Relaxed structures from a DFT study of a Si vacancy near the interface of SiO2 on the polar faces of 4H-SiC

They can include metastable forms and reference structures, such as a clean host or a free molecule. Learned potentials proposed many of the starting structures, and made any amorphous part.

A periodic cell (C182H16O126Si239, charge -3, net moment 1 μB), relaxed in HSE06:
563
Lattice="10.6704 11.089 0 -11.524 11.089 0 -0.8096 0.6209 25.9901" pbc="T T T"
C 4.059 4.633 0.514
C 3.639 15.714 0.507
C 3.167 7.626 0.634
C 4.517 12.709 0.637
C 0.968 5.298 0.731
C -4.942 6.861 0.719
C 6.154 6.861 0.712
C -7.923 7.623 0.654
C -2.825 9.031 0.715
C 8.271 9.035 0.703
C -3.558 12.137 0.744
C 7.534 12.137 0.738
C -6.585 12.721 0.657
C 0.545 16.388 0.735
C 1.887 2.378 0.769
C -1.088 3.051 0.797
C -1.914 6.066 0.815
C 0.18 8.288 0.813
C -5.792 9.815 0.795
C 5.307 9.813 0.782
C -8.778 10.559 0.772
C 2.317 10.561 0.767
C -0.673 11.202 0.781
C 10.425 11.202 0.779
C 1.46 13.469 0.771
C -1.508 14.142 0.806
C -4.491 14.979 0.79
C 6.604 14.978 0.793
C -2.339 17.158 0.814
C -0.243 19.378 0.817
Si 2.75 5.852 1.18
Si -7.897 13.985 1.243
Si 3.207 13.976 1.233
Si 2.328 16.935 1.182
Si 4.875 8.085 1.339
Si -4.064 10.327 1.286
Si 7.032 10.327 1.279
Si -5.789 16.218 1.304
Si 5.308 16.215 1.308
Si 0.604 3.577 1.394
Si -2.363 4.319 1.403
Si -0.228 6.583 1.446
Si -3.244 7.321 1.363
Si -6.219 8.085 1.353
Si 1.893 8.819 1.352
Si -1.117 9.499 1.39
Si -7.063 11.043 1.375
Si 4.037 11.04 1.365
Si -10.066 11.748 1.394
Si 1.033 11.75 1.393
Si -4.926 13.265 1.365
Si 6.167 13.261 1.361
Si 0.182 14.668 1.402
Si -2.787 15.41 1.403
Si -0.653 17.673 1.449
Si -3.672 18.414 1.355
Si 1.468 19.906 1.361
Si -1.546 20.589 1.386
Si -1.89 12.455 1.513
Si 9.204 12.453 1.507
C 2.745 5.841 3.125
C 2.321 16.928 3.131
C -3.226 7.318 3.24
C -6.223 8.072 3.23
C 4.873 8.072 3.217
C 1.9 8.805 3.234
C -4.068 10.312 3.199
C 7.03 10.313 3.193
C -7.067 11.035 3.25
C 4.032 11.034 3.24
C -4.933 13.239 3.244
C 6.162 13.239 3.242
C -7.908 13.984 3.165
C 3.193 13.983 3.161
C -5.801 16.199 3.199
C 5.295 16.2 3.203
C -3.651 18.408 3.234
C 1.474 19.893 3.243
C 0.614 3.606 3.266
C -2.366 4.356 3.27
C -0.227 6.57 3.294
C -1.103 9.52 3.265
C -10.06 11.754 3.268
C 1.038 11.757 3.267
C -1.925 12.476 3.342
C 9.17 12.475 3.337
C 0.19 14.697 3.273
C -2.792 15.446 3.27
C -0.651 17.66 3.298
C -1.529 20.609 3.264
Si 2.336 4.123 3.826
Si 4.442 6.341 3.827
Si -4.51 8.571 3.846
Si 6.587 8.572 3.841
Si -6.221 14.475 3.85
Si 1.913 15.211 3.83
Si 4.015 17.428 3.835
Si 0.205 1.893 3.929
Si -0.657 4.841 3.899
Si -3.665 5.593 3.863
Si 1.492 7.071 3.855
Si -1.52 7.803 3.896
Si -7.497 9.306 3.878
Si 3.602 9.307 3.869
Si 0.614 10.026 3.886
Si -2.376 10.75 3.908
Si 8.72 10.748 3.908
Si -5.359 11.517 3.872
Si 5.739 11.516 3.868
Si -8.345 12.266 3.867
Si 2.756 12.266 3.862
Si -0.219 12.984 3.932
Si -3.23 13.722 3.899
Si 7.866 13.72 3.898
Si 4.877 14.474 3.85
Si -1.082 15.933 3.903
Si -4.092 16.685 3.861
Si 1.066 18.159 3.862
Si -1.948 18.893 3.898
Si 0.184 21.113 3.893
C 2.334 4.121 5.728
C -3.664 5.594 5.747
C 4.444 6.342 5.721
C 1.485 7.072 5.741
C -4.517 8.565 5.739
C 6.582 8.565 5.731
C -6.221 14.466 5.742
C 4.877 14.469 5.742
C 1.91 15.214 5.736
C -4.091 16.685 5.744
C 4.016 17.432 5.732
C 0.193 1.894 5.796
C -0.662 4.847 5.77
C -1.521 7.806 5.77
C -7.501 9.303 5.766
C 3.599 9.305 5.753
C 0.611 10.031 5.77
C -2.383 10.754 5.781
C 8.716 10.752 5.78
C -5.364 11.503 5.756
C 5.735 11.504 5.751
C -8.351 12.259 5.763
C 2.75 12.262 5.757
C -0.233 12.987 5.799
C -3.236 13.72 5.772
C 7.862 13.718 5.771
C -1.088 15.939 5.774
C 1.059 18.161 5.752
C -1.947 18.895 5.773
C 0.184 21.116 5.781
Si 0.632 3.625 6.387
Si -2.377 4.357 6.379
Si 2.754 5.84 6.382
Si -0.222 6.576 6.374
Si -3.241 7.325 6.367
Si -6.223 8.066 6.38
Si 4.876 8.067 6.375
Si 1.899 8.799 6.388
Si -1.094 9.531 6.403
Si -4.092 10.277 6.402
Si 7.006 10.275 6.407
Si -7.071 11.025 6.4
Si 4.03 11.024 6.397
Si -10.054 11.754 6.416
Si 1.049 11.757 6.409
Si -1.953 12.484 6.392
Si 9.144 12.48 6.395
Si -4.948 13.225 6.382
Si 6.15 13.224 6.383
Si -7.922 13.979 6.393
Si 3.179 13.98 6.395
Si 0.207 14.719 6.391
Si -2.806 15.451 6.378
Si -5.805 16.199 6.362
Si 5.293 16.198 6.367
Si 2.326 16.931 6.395
Si -0.652 17.668 6.383
Si -3.67 18.418 6.372
Si 1.468 19.885 6.404
Si -1.525 20.619 6.415
C -2.376 4.355 8.246
C -0.222 6.58 8.239
C -3.247 7.332 8.234
C -2.804 15.445 8.244
C -5.811 16.197 8.231
C 5.286 16.203 8.241
C -3.675 18.423 8.235
C 0.633 3.625 8.256
C 2.746 5.835 8.262
C -6.225 8.064 8.267
C 4.872 8.065 8.251
C 1.893 8.8 8.261
C -1.097 9.536 8.277
C -4.095 10.279 8.285
C 7.004 10.281 8.282
C -7.077 11.019 8.289
C 4.025 11.021 8.279
C -10.06 11.756 8.299
C 1.043 11.761 8.288
C -1.957 12.479 8.255
C 9.142 12.477 8.254
C -4.955 13.212 8.256
C 6.141 13.217 8.25
C -7.924 13.971 8.282
C 3.176 13.976 8.284
C 0.209 14.721 8.261
C 2.318 16.931 8.287
C -0.65 17.674 8.251
C 1.464 19.884 8.289
C -1.527 20.623 8.29
Si -1.943 6.113 8.825
Si -4.545 14.948 8.834
Si 6.553 14.945 8.837
Si -2.375 17.205 8.832
Si -1.068 3.098 8.86
Si 1.044 5.343 8.914
Si -4.945 6.831 8.892
Si 3.171 7.563 8.909
Si 0.191 8.3 8.899
Si -2.81 9.045 8.904
Si -5.802 9.784 8.927
Si 5.301 9.783 8.94
Si -8.781 10.521 8.929
Si 2.326 10.52 8.918
Si -0.671 11.266 8.91
Si -3.66 12.007 8.918
Si 7.436 12.008 8.928
Si -6.655 12.74 8.944
Si 4.447 12.738 8.947
Si -9.628 13.487 8.934
Si 1.474 13.491 8.932
Si -1.493 14.195 8.853
Si -7.504 15.698 8.918
Si 3.594 15.697 8.927
Si 0.608 16.44 8.932
Si -5.379 17.921 8.89
Si 2.747 18.655 8.929
Si -0.25 19.391 8.927
Si -3.247 20.138 8.929
Si -1.111 22.35 8.931
C -1.058 3.085 10.713
C -1.947 6.121 10.664
C -1.479 14.178 10.704
C -4.553 14.931 10.674
C 6.541 14.944 10.676
C -2.379 17.204 10.667
C 1.037 5.336 10.81
C -4.946 6.835 10.78
C -7.922 7.57 10.829
C 3.164 7.56 10.771
C 0.178 8.294 10.777
C -2.815 9.045 10.789
C -5.803 9.784 10.824
C 5.298 9.781 10.814
C -8.787 10.521 10.811
C 2.318 10.523 10.793
C -0.677 11.272 10.792
C -3.655 12.009 10.819
C 7.437 12.016 10.8
C -9.633 13.492 10.831
C 1.469 13.501 10.829
C -7.503 15.692 10.811
C 3.594 15.702 10.825
C 0.601 16.439 10.841
C -5.386 17.91 10.757
C -0.258 19.384 10.814
C -3.252 20.131 10.808
C -1.118 22.354 10.818
C -6.658 12.735 10.863
C 4.441 12.742 10.858
Si -2.378 4.351 11.089
Si -2.806 15.442 11.091
Si -5.339 5.095 11.39
Si -0.266 6.559 11.392
Si -3.226 7.298 11.383
Si 1.894 8.788 11.414
Si -1.091 9.538 11.389
Si -4.089 10.279 11.436
Si -10.079 11.76 11.422
Si 1.042 11.758 11.408
Si -4.93 13.253 11.446
Si -5.769 16.186 11.38
Si -0.726 17.657 11.441
Si -3.692 18.391 11.389
Si 1.444 19.887 11.437
Si -1.555 20.624 11.444
Si 0.586 3.621 11.465
Si 2.753 5.853 11.454
Si -6.212 8.061 11.469
Si 4.881 8.057 11.5
Si 6.995 10.277 11.525
Si -7.092 10.998 11.484
Si 4.027 10.986 11.485
Si -1.943 12.511 11.453
Si 9.124 12.504 11.486
Si 6.174 13.249 11.452
Si -7.94 13.992 11.5
Si 3.167 13.985 11.504
Si 0.164 14.709 11.47
Si 2.319 16.934 11.469
C -2.37 4.346 12.808
C -2.786 15.378 12.81
C -5.726 16.144 13.243
C -3.54 18.182 13.203
C -5.299 5.103 13.262
C 2.761 5.83 13.345
C -0.295 6.53 13.284
C -3.209 7.272 13.273
C 4.789 8 13.287
C 1.854 8.797 13.276
C -1.096 9.554 13.251
C -4.091 10.277 13.321
C 7.028 10.411 13.302
C -10.07 11.76 13.274
C 1.042 11.763 13.258
C 1.427 19.886 13.308
C -1.55 20.643 13.315
C 0.551 3.624 13.412
C -6.195 8.061 13.407
C -7.092 10.976 13.405
C 4.018 10.979 13.38
C -1.944 12.524 13.422
C -4.917 13.252 13.366
C 6.173 13.307 13.359
C 0.124 14.712 13.42
C 2.338 16.954 13.371
C -0.762 17.638 13.355
C -1.522 1.46 13.462
C -7.959 13.998 13.451
C 3.143 14.012 13.459
Si -0.916 4.795 13.835
Si -3.472 5.438 13.783
Si -1.506 7.809 13.828
Si -3.918 16.473 13.778
Si -2.761 2.88 13.863
Si -6.557 6.304 13.928
Si 4.568 6.347 13.877
Si 1.427 7.07 13.879
Si -10.525 10.042 13.9
Si 0.618 10.033 13.869
Si -2.374 10.766 13.91
Si 5.767 11.503 13.939
Si 2.748 12.214 13.947
Si -3.178 13.939 13.867
Si -6.193 14.499 13.94
Si 4.915 14.512 13.944
Si -1.359 15.876 13.855
Si 0.959 18.163 13.914
Si -2.054 18.933 13.922
Si 0.198 1.877 13.996
Si 2.233 4.199 14.032
Si -4.444 8.525 13.952
Si -7.563 9.216 14.036
Si 3.608 9.168 13.977
Si 8.629 10.755 13.979
Si -5.367 11.519 13.957
Si -8.384 12.234 13.957
Si -0.203 12.95 13.995
Si 1.811 15.281 14.045
C -2.395 4.422 15.119
C -2.834 15.449 15.124
H 1.251 7.125 15.328
H 0.835 18.244 15.366
O 4.788 6.131 15.509
O -1.568 7.939 15.459
O -10.43 10.212 15.545
O 0.646 10.205 15.513
O -2.374 10.515 15.542
O 5.606 11.698 15.548
O -2.313 19.039 15.519
O -6.306 6.178 15.559
O -4.11 8.564 15.584
O 3.317 8.942 15.598
O 8.662 10.518 15.621
O -5.452 11.552 15.578
O -8.571 12.109 15.589
O 2.523 12.109 15.575
O -6.004 14.692 15.568
O 5.073 14.746 15.572
O 0.432 1.662 15.658
O 2.007 4.46 15.659
O -7.768 8.94 15.661
O 0.001 12.729 15.656
O 1.571 15.582 15.667
Si -2.609 9.006 16.103
H -2.413 4.469 16.203
Si -9.999 11.636 16.217
Si 1.115 11.607 16.206
H -2.862 15.491 16.208
Si -3.119 20.178 16.391
Si -6.318 16.001 16.474
Si 4.759 16.009 16.519
O 6.881 8.749 16.708
H -0.711 1.745 17.025
Si 2.451 5.143 17.069
O 2.514 6.744 17.055
Si 3.189 8.239 17.061
Si -8.019 8.256 17.123
Si -5.286 11.866 17.136
Si 5.814 12.031 17.093
H -1.098 12.805 17.084
Si 1.978 16.23 17.101
O 2.021 17.848 17.115
O -4.047 12.878 17.331
O 7.044 13.083 17.273
O -7.605 15.637 17.389
O 3.459 15.683 17.42
O -5.21 16.344 17.598
O -4.82 5.262 17.66
O 4.649 8.181 17.684
O -2.326 8.968 17.669
O 4.484 12.79 17.675
O -6.562 8.217 17.817
O -9.857 11.51 17.82
O 1.261 11.458 17.803
O -6.607 12.585 17.753
O -2.331 20.102 17.828
O -1.062 1.59 17.912
O -5.017 10.429 17.85
O 6.123 10.713 17.916
O -1.485 12.603 17.946
O 2.135 9.052 18.005
O -9.009 9.109 18.078
Si 5.944 9.074 18.197
O 1.558 4.616 18.321
Si 8.213 13.321 18.348
O 1.092 15.671 18.336
Si -2.878 13.249 18.382
O -2.291 3.848 18.519
O -2.735 14.863 18.511
Si -5.494 9.094 18.633
O -2.096 6.527 18.741
O -2.43 17.563 18.692
Si -2.674 8.029 18.925
Si 1.591 10.274 18.899
Si -9.583 10.353 18.942
O -4.287 8.096 19.027
Si -2.914 19.107 18.965
Si -6.929 13.355 19.146
O -4.501 19.266 19.109
Si 4.159 13.346 19.151
Si -5.597 16.176 19.195
Si -5.207 5.076 19.262
O -8.496 13.713 19.303
O 2.583 13.692 19.328
O -6.018 14.629 19.428
Si -2.364 5.117 19.504
O 5.012 14.651 19.539
Si -2.765 16.185 19.456
Si 1.924 3.743 19.64
H -6.218 6.032 19.708
O 5.072 9.522 19.682
O 0.185 10.008 19.678
Si 1.478 14.798 19.66
H -6.629 17.099 19.655
O -3.315 12.56 19.785
O 7.799 12.626 19.754
O -0.27 21.18 19.753
O -6.158 9.594 20.006
O -3.848 5.272 20.126
O 2.671 10.593 20.069
O -8.507 10.703 20.126
O -4.248 16.346 20.074
O 0.56 3.051 20.174
O -2.016 8.665 20.24
O 4.628 12.221 20.189
O 0.122 14.099 20.209
O -6.496 12.299 20.289
Si 4.284 10.648 20.437
O -2.245 19.552 20.372
O -1.303 4.875 20.696
Si -6.975 10.811 20.655
O -1.717 15.948 20.664
Si -0.933 9.72 20.795
O 2.465 4.682 20.881
O 2.012 15.771 20.876
Si -1.354 20.781 20.875
Si 8.28 12.263 21.241
Si -0.483 3.608 21.287
O -1.77 11.015 21.3
O 9.237 10.951 21.289
Si -2.803 12.264 21.278
Si -0.921 14.699 21.3
O -1.484 2.438 21.733
O 1.061 6.703 21.771
O -1.962 13.565 21.758
O 0.653 17.808 21.796
O 4.691 10.572 22.039
O -0.231 9.021 22.082
Si 1.676 5.256 22.174
O -6.549 10.719 22.219
O -4.123 12.018 22.217
O 6.967 12.072 22.191
Si 1.242 16.344 22.181
O -0.576 20.176 22.178
O 0.447 4.217 22.492
O 0.003 15.319 22.503
Si 0.203 7.642 22.765
Si -0.206 18.744 22.797
Si 5.648 11.486 22.962
Si -5.438 11.551 23.065
O -1.118 6.799 23.228
O -1.534 17.9 23.236
O 2.544 5.515 23.518
O 2.137 16.554 23.515
O 4.733 12.566 23.745
O -6.261 12.687 23.843
O -2.269 4.466 24.125
O 1.149 7.929 24.055
O -2.686 15.555 24.13
O 0.738 18.961 24.104
O 6.189 10.663 24.248
O -7.415 14.791 24.243
O 3.768 14.775 24.246
O -1.359 2.033 24.345
O -6.006 5.998 24.328
O -7.156 8.189 24.298
O 3.936 8.188 24.289
O -4.421 8.256 24.309
O -4.925 10.664 24.304
O -1.756 13.127 24.348
O -6.444 17.084 24.332
O -4.846 19.337 24.31
O -8.732 10.099 24.352
O 2.39 10.129 24.351
O -2.384 10.382 24.363
O 0 11.248 24.354
O -11.091 11.282 24.355
O -8.865 12.651 24.377
O 2.186 12.693 24.388
O -2.795 21.46 24.366
Si -1.505 5.879 24.489
Si -1.924 16.972 24.49
Si 3.282 16.241 24.615
Si -7.843 16.268 24.62
Si 3.675 13.262 24.723
Si -5.775 7.517 24.846
Si 5.318 7.518 24.837
Si -8.65 8.553 24.801
Si 2.442 8.573 24.776
Si 7.313 9.685 24.833
Si -7.424 13.293 24.761
Si -3.782 9.682 24.854
Si -9.592 11.32 24.921
Si 1.501 11.332 24.916
Si -1.462 11.632 24.911
Si 9.632 11.634 24.908
Si -2.317 3.126 25.066
Si -2.718 14.217 25.074
O -0.1 5.666 25.31
O -0.525 16.742 25.318
O -2.544 6.763 25.372
O -4.067 13.235 25.361
O 6.99 13.254 25.352
O -2.962 17.854 25.374
H 0.993 3.005 25.665
H -0.651 8.865 25.709
H -6.632 10.443 25.692
H 4.474 10.448 25.679
H 0.563 14.098 25.668
H -5.27 15.587 25.686
H 5.823 15.586 25.69
H -1.071 19.953 25.713
